Relaxed point defects in ReAlSi (Cmcm)

Each is one defect in a periodic cell, named by the atoms that it adds and removes. Nearby atoms may have rearranged, and its site needn't be the most stable one. Unless it was free, the lattice is the bulk crystal's, which may come from another functional.

One interstitial H atom (Al6HRe6Si6), relaxed in LDA with the lattice free:
19
Lattice="-4.477 0.008 4.4893 -6.749 3.9654 -0.0263 -6.7356 -3.9429 -0.0272" pbc="T T T"
Si -9.078 -0.629 0.943
Al -8.938 -3.268 1.102
Re -11.183 -1.965 1.063
Re -6.669 -1.976 1.076
Si -4.43 -0.687 1.099
Al -11.223 0.691 1.075
Al -6.692 0.664 1.082
Re -8.943 1.969 1.075
Si -6.699 3.253 1.081
H -7.784 -1.075 2.164
Si -11.141 -3.194 3.302
Re -13.408 -1.92 3.307
Re -8.911 -1.913 3.339
Al -15.657 -0.601 3.301
Al -11.157 -0.605 3.317
Si -13.386 0.754 3.292
Si -8.924 0.752 3.34
Re -11.166 2.033 3.319
Al -6.578 -0.581 3.433
